Relaxed structures: Al0.3125Ga0.6875N/Al0.75Ga0.25N on GaN(0001)

Each layer is strained to the substrate's lattice, and an alloy is one quasirandom cell.

A superlattice of the two layers (Al28Ga20N48), relaxed in r2SCAN:
96
Lattice="6.364 0 0 -3.182 5.5114 0 0 0 30.2382" pbc="T T T"
N 1.556 0.898 0.645
N 4.809 0.895 0.636
N 0.002 3.673 0.723
N 3.18 3.714 0.652
Al -0.003 1.827 1.245
Ga 3.185 1.832 1.242
Al -1.595 4.596 1.242
Al 1.595 4.599 1.251
N -0.036 1.812 3.146
N -1.592 4.596 3.136
N 3.217 1.814 3.206
N 1.592 4.637 3.155
Ga 1.583 0.918 3.788
Al 4.782 0.917 3.783
Ga 0.001 3.67 3.768
Ga 3.181 3.68 3.778
N 4.813 0.939 5.695
N 0.001 3.634 5.739
N 3.184 3.677 5.734
N 1.556 0.938 5.755
Al -0.005 1.837 6.339
Ga 3.19 1.833 6.342
Ga 1.588 4.6 6.34
Ga -1.585 4.593 6.354
N -0.003 1.841 8.248
N 3.184 1.837 8.312
N -1.588 4.592 8.316
N 1.588 4.595 8.304
Ga 1.581 0.925 8.925
Ga 4.783 0.922 8.927
Ga 0.002 3.666 8.937
Ga 3.179 3.678 8.935
N 1.552 0.904 10.898
N 4.812 0.9 10.893
N 0.003 3.67 10.92
N 3.178 3.715 10.904
Al -0.003 1.838 11.484
Ga 3.184 1.836 11.477
Al -1.59 4.593 11.465
Al 1.589 4.597 11.478
N -0.038 1.818 13.388
N 3.217 1.817 13.437
N -1.591 4.594 13.361
N 1.589 4.637 13.384
Ga 1.585 0.917 14.014
Al 4.777 0.916 14.015
Ga -0.001 3.676 14.011
Ga 3.18 3.681 14.014
N 4.774 0.917 15.927
N 1.59 0.918 15.978
N -0.001 3.675 15.983
N 3.182 3.676 15.98
Al -0.005 1.83 16.522
Al 3.186 1.833 16.524
Al -1.594 4.596 16.532
Al 1.593 4.601 16.525
N -0.001 1.792 18.418
N 3.182 1.834 18.433
N -1.627 4.615 18.421
N 1.626 4.616 18.422
Al 1.591 0.918 19.011
Al 4.772 0.921 19.009
Ga -0.003 3.673 19.006
Al 3.184 3.672 19.001
N 1.59 0.916 20.923
N 4.774 0.956 20.908
N 3.218 3.655 20.898
N -0.035 3.655 20.957
Al 0.001 1.832 21.501
Al 3.181 1.84 21.486
Al -1.597 4.593 21.508
Ga 1.598 4.591 21.512
N 0 1.875 23.396
N 3.181 1.879 23.384
N -1.594 4.553 23.415
N 1.593 4.553 23.473
Ga 1.593 0.92 24.012
Ga 4.769 0.927 24.02
Al -0.007 3.672 24.016
Al 3.187 3.67 24.02
N -0.004 3.672 25.925
N 3.185 3.668 25.923
N 1.594 0.92 25.975
N 4.77 0.923 25.98
Al 0 1.841 26.512
Al 3.181 1.843 26.526
Al -1.593 4.587 26.505
Al 1.593 4.586 26.496
N 0.001 1.801 28.401
N 3.181 1.84 28.428
N -1.625 4.608 28.399
N 1.625 4.607 28.392
Al 1.589 0.917 28.985
Al 4.776 0.915 28.978
Ga 0.002 3.674 29.002
Al 3.18 3.676 28.991

A superlattice of the two layers (Al25Ga23N48), relaxed in r2SCAN:
96
Lattice="6.364 0 0 -3.182 5.5114 0 0 0 30.2382" pbc="T T T"
N -0.036 1.81 0.618
N 3.218 1.811 0.619
N -1.592 4.594 0.609
N 1.591 4.634 0.685
Ga 1.589 0.92 1.245
Ga -0.006 3.663 1.248
Ga 3.187 3.666 1.245
Al 4.775 0.926 1.253
N 1.557 0.939 3.21
N 4.808 0.944 3.159
N -0.002 3.632 3.209
N 3.185 3.671 3.196
Al -0.005 1.835 3.798
Ga 3.187 1.831 3.808
Ga -1.588 4.593 3.81
Ga 1.589 4.599 3.794
N -0.002 1.838 5.701
N 3.183 1.835 5.77
N -1.589 4.592 5.768
N 1.588 4.594 5.754
Ga 1.581 0.923 6.377
Ga 4.783 0.919 6.377
Ga 0.002 3.665 6.382
Ga 3.179 3.677 6.385
N 1.553 0.902 8.342
N 4.813 0.898 8.335
N 0.003 3.67 8.36
N 3.179 3.714 8.35
Al -0.003 1.838 8.92
Ga 3.186 1.833 8.918
Al -1.588 4.593 8.908
Al 1.588 4.596 8.92
N -0.037 1.818 10.815
N -1.587 4.595 10.801
N 1.587 4.636 10.821
N 3.217 1.814 10.873
Ga 1.583 0.92 11.446
Al 4.781 0.918 11.446
Ga 0.001 3.671 11.445
Ga 3.18 3.68 11.436
N 1.556 0.941 13.405
N 4.811 0.94 13.352
N 0.001 3.634 13.413
N 3.182 3.675 13.386
Al -0.004 1.83 13.998
Ga 3.188 1.832 13.999
Ga -1.592 4.598 14.004
Ga 1.593 4.603 14
N -0.001 1.791 15.902
N 3.183 1.834 15.974
N -1.626 4.615 15.959
N 1.627 4.616 15.962
Al 1.587 0.921 16.525
Al 4.777 0.923 16.523
Ga -0.002 3.666 16.517
Al 3.185 3.672 16.524
N 1.588 0.918 18.433
N 4.777 0.959 18.419
N 3.218 3.656 18.414
N -0.034 3.653 18.465
Al 0.001 1.834 19.013
Al 3.182 1.841 18.995
Al -1.596 4.593 19.014
Ga 1.597 4.593 19.022
N 0 1.877 20.902
N 3.181 1.88 20.888
N -1.593 4.554 20.916
N 1.592 4.555 20.977
Ga 1.594 0.92 21.511
Ga 4.769 0.928 21.523
Al -0.007 3.673 21.52
Al 3.188 3.671 21.519
N -0.004 3.673 23.424
N 3.185 3.67 23.419
N 1.594 0.92 23.466
N 4.77 0.924 23.477
Al 0.002 1.84 24.006
Al 3.18 1.843 24.016
Al -1.594 4.59 23.999
Al 1.594 4.588 23.994
N 0.004 1.798 25.891
N 3.179 1.84 25.91
N -1.627 4.613 25.889
N 1.627 4.609 25.889
Al 1.592 0.919 26.479
Al 4.773 0.921 26.464
Ga -0.001 3.673 26.481
Al 3.183 3.672 26.478
N 1.592 0.92 28.384
N 4.773 0.96 28.356
N -0.033 3.654 28.426
N 3.216 3.653 28.372
Al -0.002 1.827 28.961
Al 3.185 1.833 28.954
Al -1.596 4.597 28.959
Ga 1.596 4.602 28.972
